Relaxed structures from a DFT study of N in place of O at the 180° domain wall on (100) in polar orthorhombic (Pca21) Hf0.5Zr0.5O2

They can include metastable forms and reference structures, such as a clean host or a free molecule. Learned potentials proposed many of the starting structures, and made any amorphous part.

The defect with the wall at one place (Hf32NO127Zr32, charge -1), relaxed in r2SCAN+rVV10:
192
Lattice="5.0629 5.039 0 -5.0629 5.039 0 0.1845 -0.3159 42.0486" pbc="T T T"
O -1.268 3.877 0.128
O 3.795 3.877 0.128
O -3.847 6.12 0.475
O 1.216 6.12 0.475
Hf -0.176 2.442 1.155
Hf -0.176 7.481 1.155
Zr -2.668 4.793 1.464
Zr 2.395 4.793 1.464
O -1.008 5.89 2.119
O 4.055 5.89 2.119
O 1.109 3.425 2.485
O 1.11 8.464 2.485
O -1.412 3.457 2.737
O -1.412 8.496 2.737
O -3.476 5.82 3.202
O 1.587 5.82 3.202
Hf -0.173 4.815 3.782
Hf -0.173 9.854 3.782
Zr 2.376 2.439 4.1
Zr 2.376 7.478 4.1
O -0.881 1.447 4.683
O -0.88 6.486 4.683
O 1.113 3.832 5.127
O 1.112 8.871 5.128
O -1.408 3.83 5.345
O 3.655 3.83 5.345
O -3.409 6.519 5.863
O 1.653 6.519 5.863
Hf -0.152 2.486 6.411
Hf -0.152 7.525 6.41
Zr -2.674 4.83 6.737
Zr 2.389 4.83 6.736
O -0.847 5.835 7.279
O 4.216 5.834 7.279
O 1.122 3.462 7.77
O 1.122 8.501 7.771
O -1.393 3.468 7.963
O -1.393 8.507 7.963
O -3.378 5.819 8.498
O 1.685 5.819 8.497
Hf -0.142 4.839 9.037
Hf 4.921 4.839 9.037
Zr 2.396 2.488 9.369
Zr 2.395 7.526 9.37
O -0.823 1.501 9.894
O -0.824 6.54 9.894
O -3.93 3.879 10.4
O 1.133 3.879 10.4
O -1.386 3.87 10.582
O 3.677 3.87 10.582
O -3.366 6.569 11.125
O 1.696 6.568 11.125
Hf -0.128 2.522 11.665
Hf -0.129 7.562 11.666
Zr -2.655 4.864 11.998
Zr 2.408 4.863 12.001
O -0.815 0.825 12.515
O -0.816 5.864 12.513
O 1.141 3.489 13.026
O 1.141 8.529 13.028
O -1.372 3.504 13.207
O -1.373 8.541 13.208
O -3.354 5.848 13.744
O 1.709 5.851 13.742
Hf -0.12 4.872 14.292
Hf 4.942 4.873 14.295
Zr 2.414 2.514 14.633
Zr 2.415 7.563 14.627
O -0.808 1.533 15.143
O -0.807 6.569 15.142
O 1.153 3.914 15.644
O -3.906 3.921 15.653
O -1.365 3.903 15.84
O 3.703 3.899 15.83
O 1.698 6.601 16.349
O 1.709 1.557 16.37
Hf -0.112 2.566 16.936
Hf -0.104 7.601 16.924
Zr 2.422 4.9 17.236
Zr -2.632 4.891 17.273
O -0.824 0.88 17.778
O -0.824 5.933 17.789
O 1.167 3.533 18.255
O 1.153 8.565 18.287
O 3.703 3.548 18.47
O -1.333 3.574 18.493
O 1.693 5.901 18.915
O -3.393 5.905 18.968
Hf 4.944 4.916 19.545
Hf -0.075 4.952 19.567
Zr 2.409 2.542 19.86
Zr 2.407 7.558 19.94
O -0.934 6.564 20.441
O -0.828 1.542 20.453
O 1.156 3.878 20.865
O -3.9 3.99 20.909
O 3.709 3.945 21.109
O -1.339 3.942 21.16
N 1.546 6.514 21.503
O 1.598 1.521 21.577
Hf -0.043 7.631 22.144
Hf -0.056 2.609 22.176
Zr -2.623 4.953 22.489
Zr 2.425 4.989 22.451
O -1.182 1.27 23.193
O -1.212 6.317 23.173
O 1.333 3.499 23.528
O 1.348 8.535 23.54
O 3.926 3.742 23.808
O -1.152 3.754 23.788
O -3.641 5.957 24.169
O 1.43 5.956 24.197
Zr -2.24 2.288 24.793
Zr -2.235 7.336 24.784
Hf 0.257 4.624 25.11
Hf 0.25 9.661 25.106
O -1.381 5.737 25.769
O 3.684 5.74 25.782
O 1.54 3.303 26.169
O 1.539 8.34 26.173
O -0.975 3.309 26.415
O -0.976 8.349 26.423
O -4.002 5.702 26.871
O 1.054 5.697 26.878
Zr -2.226 4.702 27.415
Zr 2.836 4.699 27.42
Hf 0.302 2.318 27.744
Hf 0.302 7.359 27.747
O -1.494 6.379 28.338
O 3.569 6.379 28.339
O -3.509 3.692 28.819
O 1.553 3.689 28.819
O -0.959 3.712 29.03
O -0.959 8.75 29.034
O 1.018 1.327 29.521
O 1.019 6.367 29.523
Zr -2.223 2.344 30.052
Zr -2.224 7.381 30.052
Hf -4.754 4.684 30.379
Hf 0.309 4.684 30.378
O -1.502 5.683 30.936
O 3.562 5.684 30.937
O 1.566 3.342 31.46
O 1.566 8.38 31.461
O -0.952 3.329 31.655
O -0.953 8.368 31.656
O 1.014 0.673 32.152
O 1.013 5.711 32.152
Zr -2.213 4.722 32.68
Zr 2.85 4.722 32.68
Hf 0.324 2.368 33.011
Hf 0.324 7.407 33.011
O -1.498 1.386 33.559
O -1.498 6.425 33.559
O -3.489 3.737 34.085
O 1.574 3.737 34.085
O -0.941 3.746 34.283
O 4.122 3.746 34.284
O 1.032 1.371 34.771
O 1.033 6.41 34.771
Zr -2.207 2.377 35.313
Zr -2.207 7.416 35.313
Hf -4.729 4.721 35.639
Hf 0.334 4.721 35.639
O -1.469 5.73 36.191
O 3.594 5.73 36.192
O -3.472 3.379 36.706
O 1.59 3.379 36.706
O -0.93 3.376 36.926
O -0.931 8.415 36.926
O 1.064 0.723 37.368
O 1.064 5.761 37.369
Zr -2.194 4.769 37.95
Zr 2.869 4.769 37.95
Hf 0.355 2.393 38.268
Hf 0.355 7.432 38.268
O -1.404 1.388 38.852
O -1.404 6.427 38.852
O -3.468 3.75 39.315
O 1.595 3.75 39.315
O -0.927 3.783 39.568
O 4.135 3.783 39.568
O 1.191 1.317 39.934
O 1.191 6.356 39.934
Zr -2.212 2.414 40.586
Zr 2.851 2.414 40.586
Hf -4.704 4.766 40.895
Hf 0.359 4.766 40.895
O -1.034 1.087 41.578
O -1.034 6.126 41.578
O 1.45 3.331 41.925
O 1.45 8.37 41.925

The defect with the wall at one place (Hf32NO127Zr32, charge -1), relaxed in r2SCAN+rVV10:
192
Lattice="5.0629 5.039 0 -5.0629 5.039 0 0.1845 -0.3159 42.0486" pbc="T T T"
O -1.273 3.875 0.126
O 3.79 3.875 0.126
O -3.853 6.106 0.488
O 1.21 6.106 0.488
Hf -0.2 2.412 1.15
Hf -0.2 7.451 1.15
Zr -2.687 4.753 1.47
Zr 2.376 4.753 1.47
O -1.02 5.847 2.119
O 4.043 5.847 2.119
O 1.097 3.366 2.487
O 1.097 8.405 2.487
O -1.431 3.404 2.733
O -1.431 8.443 2.733
O -3.49 5.751 3.212
O 1.572 5.751 3.212
Hf -0.183 4.74 3.782
Hf -0.183 9.779 3.782
Zr 2.367 2.366 4.1
Zr 2.367 7.405 4.1
O -0.896 1.363 4.685
O -0.896 6.402 4.685
O 1.098 3.741 5.13
O 1.098 8.78 5.13
O -1.418 3.739 5.345
O 3.645 3.739 5.345
O -3.416 6.421 5.864
O 1.647 6.421 5.864
Hf -0.166 2.375 6.411
Hf -0.166 7.413 6.411
Zr -2.688 4.723 6.736
Zr 2.375 4.723 6.736
O -0.853 5.714 7.28
O 4.21 5.714 7.28
O 1.114 3.337 7.771
O 1.114 8.375 7.771
O -1.406 3.341 7.961
O -1.406 8.38 7.961
O -3.39 5.685 8.501
O 1.673 5.685 8.501
Hf -0.149 4.691 9.037
Hf -0.149 9.73 9.036
Zr 2.389 2.347 9.369
Zr 2.389 7.386 9.37
O -0.834 1.349 9.893
O -0.834 6.388 9.893
O 1.122 3.719 10.402
O 1.122 8.758 10.403
O -1.392 3.711 10.582
O 3.671 3.711 10.582
O -3.368 6.402 11.126
O 1.695 6.402 11.126
Hf -0.139 2.34 11.664
Hf -0.139 7.38 11.664
Zr -2.665 4.689 11.998
Zr 2.398 4.687 11.999
O -0.816 5.673 12.513
O 4.247 5.673 12.514
O 1.136 3.294 13.027
O 1.135 8.334 13.028
O -1.383 3.307 13.202
O -1.384 8.344 13.203
O -3.36 5.643 13.749
O 1.703 5.645 13.748
Hf -0.124 4.653 14.291
Hf -0.124 9.693 14.293
Zr 2.412 2.308 14.631
Zr 2.412 7.354 14.626
O -0.809 1.315 15.135
O -0.807 6.353 15.135
O 1.145 3.687 15.651
O 1.148 8.729 15.655
O -1.368 3.676 15.829
O 3.698 3.672 15.826
O -3.344 6.364 16.372
O 1.714 6.37 16.361
Hf -0.119 2.309 16.925
Hf -0.112 7.347 16.918
Zr 2.418 4.656 17.245
Zr -2.638 4.648 17.267
O 4.262 5.642 17.76
O -0.802 5.654 17.769
O 1.165 3.256 18.266
O 1.152 8.299 18.285
O -1.343 3.29 18.461
O -1.366 8.31 18.455
O -3.354 5.618 18.993
O 1.707 5.61 18.954
Hf -0.087 4.624 19.545
Hf -0.108 9.654 19.538
Zr 2.425 2.276 19.87
Zr 2.416 7.292 19.932
O -0.758 1.281 20.396
O -0.852 6.29 20.407
O 1.153 3.606 20.886
O 1.16 8.746 20.913
O -1.34 3.649 21.125
O 3.716 3.636 21.093
O -3.347 6.326 21.636
N 1.705 6.31 21.595
Hf -0.061 7.258 22.142
Hf -0.102 2.251 22.161
Zr -2.642 4.626 22.49
Zr 2.426 4.663 22.458
O -0.867 5.639 23.107
O 4.247 5.626 23.092
O 1.159 3.248 23.529
O 1.17 8.294 23.547
O -1.348 3.226 23.773
O -1.33 8.266 23.806
O -3.457 5.66 24.211
O 1.593 5.657 24.236
Hf -0.064 4.565 24.782
Hf -0.064 9.605 24.788
Zr 2.448 2.24 25.092
Zr 2.431 7.271 25.105
O -1.203 5.907 25.809
O 3.854 5.909 25.803
O -3.717 3.695 26.171
O 1.346 3.692 26.166
O -1.146 3.434 26.41
O -1.146 8.477 26.425
O 1.421 1.232 26.801
O 1.422 6.276 26.809
Zr -2.236 4.906 27.413
Zr 2.825 4.905 27.418
Hf 0.261 2.568 27.737
Hf 0.258 7.611 27.745
O -1.38 1.46 28.396
O -1.382 6.499 28.399
O -3.52 3.895 28.802
O 1.542 3.893 28.799
O -0.971 3.887 29.039
O 4.09 3.887 29.046
O 1.059 1.496 29.495
O 1.061 6.534 29.497
Zr -2.222 2.498 30.046
Zr 2.839 2.496 30.048
Hf -4.756 4.876 30.375
Hf 0.306 4.875 30.373
O -1.489 5.856 30.962
O 3.575 5.858 30.962
O -3.504 3.503 31.444
O 1.558 3.505 31.443
O -0.954 3.486 31.657
O -0.955 8.525 31.66
O 1.028 0.83 32.141
O 1.026 5.868 32.142
Zr -2.218 4.853 32.681
Zr 2.844 4.854 32.681
Hf 0.316 2.509 33.006
Hf 0.316 7.548 33.006
O -1.489 1.508 33.564
O -1.489 6.546 33.564
O -3.491 3.853 34.081
O 1.572 3.852 34.081
O -0.947 3.862 34.286
O 4.115 3.862 34.287
O 1.03 1.478 34.766
O 1.031 6.517 34.767
Zr -2.206 2.473 35.313
Zr 2.857 2.473 35.313
Hf -4.728 4.825 35.636
Hf 0.335 4.825 35.636
O -1.472 5.82 36.194
O 3.59 5.82 36.194
O -3.477 3.463 36.703
O 1.585 3.464 36.703
O -0.93 3.458 36.925
O -0.93 8.497 36.925
O 1.068 0.8 37.367
O 1.068 5.839 37.367
Zr -2.198 4.833 37.949
Zr 2.865 4.833 37.949
Hf 0.351 2.459 38.266
Hf 0.351 7.498 38.266
O -1.401 1.447 38.845
O -1.401 6.486 38.845
O -3.463 3.793 39.318
O 1.6 3.793 39.318
O -0.928 3.833 39.566
O 4.135 3.833 39.567
O 1.189 1.351 39.934
O 1.189 6.39 39.934
Zr -2.206 2.445 40.579
Zr 2.857 2.445 40.579
Hf -4.694 4.786 40.899
Hf 0.369 4.786 40.899
O -1.041 1.093 41.567
O -1.041 6.132 41.567
O 1.441 3.323 41.927
O 1.441 8.362 41.927

The defect with the wall at one place (Hf32NO127Zr32, charge -1), relaxed in r2SCAN+rVV10:
192
Lattice="5.0629 5.039 0 -5.0629 5.039 0 0.1845 -0.3159 42.0486" pbc="T T T"
O -1.283 3.878 0.129
O 3.78 3.878 0.129
O -3.86 6.125 0.474
O 1.203 6.125 0.474
Hf -0.188 2.447 1.154
Hf -0.188 7.486 1.154
Zr -2.679 4.8 1.461
Zr 2.383 4.8 1.461
O -1.02 5.896 2.121
O 4.043 5.896 2.121
O 1.099 3.432 2.484
O 1.099 8.471 2.484
O -1.423 3.464 2.738
O -1.423 8.502 2.738
O -3.487 5.828 3.201
O 1.576 5.828 3.201
Hf -0.183 4.822 3.78
Hf 4.88 4.822 3.78
Zr 2.366 2.446 4.098
Zr 2.367 7.485 4.098
O -0.89 1.454 4.684
O -0.89 6.493 4.684
O 1.104 3.84 5.127
O 1.104 8.879 5.127
O -1.417 3.838 5.345
O 3.646 3.838 5.345
O -3.418 6.527 5.864
O 1.644 6.527 5.864
Hf -0.161 2.494 6.409
Hf -0.161 7.534 6.409
Zr -2.682 4.838 6.735
Zr 2.381 4.838 6.734
O -0.856 5.843 7.28
O 4.208 5.843 7.28
O 1.114 3.471 7.771
O 1.114 8.51 7.771
O -1.401 3.476 7.963
O -1.401 8.516 7.962
O -3.385 5.828 8.499
O 1.678 5.828 8.499
Hf -0.15 4.849 9.035
Hf 4.913 4.848 9.035
Zr 2.388 2.498 9.367
Zr 2.388 7.536 9.368
O -0.83 1.512 9.894
O -0.83 6.551 9.894
O -3.938 3.889 10.401
O 1.125 3.889 10.401
O -1.394 3.881 10.58
O 3.669 3.881 10.58
O -3.371 6.581 11.127
O 1.691 6.58 11.127
Hf -0.135 2.533 11.663
Hf -0.136 7.573 11.663
Zr -2.661 4.874 11.996
Zr 2.402 4.873 11.998
O -0.818 0.833 12.512
O -0.819 5.872 12.512
O 1.134 3.5 13.029
O 1.134 8.54 13.029
O -1.379 3.512 13.202
O 3.683 3.511 13.204
O -3.354 5.857 13.748
O 1.709 5.859 13.748
Hf -0.127 4.883 14.289
Hf 4.936 4.883 14.291
Zr 2.41 2.53 14.63
Zr 2.41 7.576 14.625
O -0.803 1.552 15.134
O -0.801 6.59 15.134
O -3.914 3.932 15.655
O 1.147 3.929 15.652
O -1.373 3.919 15.825
O 3.694 3.916 15.823
O 1.717 1.576 16.376
O 1.713 6.621 16.366
Hf -0.117 2.575 16.923
Hf -0.11 7.614 16.918
Zr 2.421 4.912 17.246
Zr -2.636 4.904 17.265
O -0.8 0.87 17.755
O -0.799 5.92 17.762
O 1.161 3.532 18.271
O 1.148 8.577 18.289
O 3.699 3.546 18.452
O -1.343 3.565 18.455
O -3.337 5.9 18.997
O 1.722 5.89 18.964
Hf -0.093 4.924 19.537
Hf 4.953 4.918 19.533
Zr 2.425 2.568 19.873
Zr 2.417 7.585 19.933
O -0.737 1.601 20.384
O -0.824 6.611 20.394
O 1.159 3.93 20.89
O -3.9 4.029 20.916
O -1.342 3.976 21.106
O 3.715 3.958 21.078
N 1.733 6.655 21.631
O 1.736 1.622 21.659
Hf -0.057 7.609 22.137
Hf -0.101 2.602 22.154
Zr -2.639 4.941 22.487
Zr 2.433 4.975 22.455
O -0.766 0.914 23.058
O -0.827 5.971 23.078
O 1.147 3.587 23.539
O 1.157 8.632 23.562
O -1.356 3.586 23.756
O 3.722 3.591 23.789
O -3.349 5.944 24.268
O 1.711 5.931 24.296
Hf -0.096 4.969 24.777
Hf 4.964 4.965 24.782
Zr -2.641 2.592 25.103
Zr 2.435 2.604 25.09
O -0.856 1.581 25.73
O -0.851 6.614 25.741
O -3.892 3.971 26.171
O 1.171 3.97 26.166
O -1.341 3.986 26.403
O 3.722 3.986 26.417
O 1.597 1.559 26.835
O 1.6 6.603 26.845
Hf -0.062 2.647 27.408
Hf -0.064 7.687 27.417
Zr -2.624 4.99 27.727
Zr 2.438 4.988 27.731
O -1.205 1.313 28.434
O -1.207 6.352 28.438
O 1.345 3.529 28.791
O 1.346 8.57 28.793
O -1.147 3.785 29.038
O 3.915 3.784 29.044
O -3.644 5.99 29.421
O 1.42 5.99 29.424
Zr -2.24 2.322 30.044
Zr -2.243 7.359 30.047
Hf 0.255 4.657 30.366
Hf 0.256 9.696 30.367
O -1.385 5.766 31.023
O 3.679 5.767 31.023
O 1.536 3.333 31.422
O 1.537 8.371 31.422
O -0.978 3.341 31.669
O -0.978 8.38 31.671
O 1.061 0.695 32.112
O 1.059 5.733 32.113
Zr -2.228 4.729 32.677
Zr 2.834 4.73 32.677
Hf 0.302 2.348 33
Hf 0.302 7.387 33
O -1.486 6.402 33.591
O 3.577 6.402 33.591
O -3.512 3.72 34.063
O 1.551 3.72 34.062
O -0.962 3.736 34.291
O 4.1 3.736 34.291
O 1.033 1.35 34.754
O 1.034 6.389 34.754
Zr -2.225 2.373 35.314
Zr -2.225 7.412 35.314
Hf -4.751 4.717 35.632
Hf 0.312 4.717 35.632
O -1.475 5.733 36.203
O 3.588 5.733 36.203
O -3.496 3.381 36.697
O 1.567 3.381 36.697
O -0.953 3.374 36.931
O -0.953 8.413 36.931
O 1.053 0.727 37.362
O 1.053 5.766 37.362
Zr 2.85 4.769 37.95
Zr -2.213 4.77 37.95
Hf 0.336 2.39 38.265
Hf 0.336 7.429 38.265
O -1.417 1.382 38.858
O -1.417 6.421 38.858
O -3.488 3.746 39.31
O 1.575 3.746 39.31
O -0.947 3.781 39.571
O 4.116 3.781 39.571
O 1.177 1.314 39.931
O 1.176 6.353 39.931
Zr -2.229 2.412 40.586
Zr 2.834 2.412 40.586
Hf -4.722 4.766 40.892
Hf 0.341 4.766 40.892
O -1.048 1.089 41.582
O -1.048 6.127 41.582
O 1.435 3.335 41.923
O 1.435 8.374 41.923
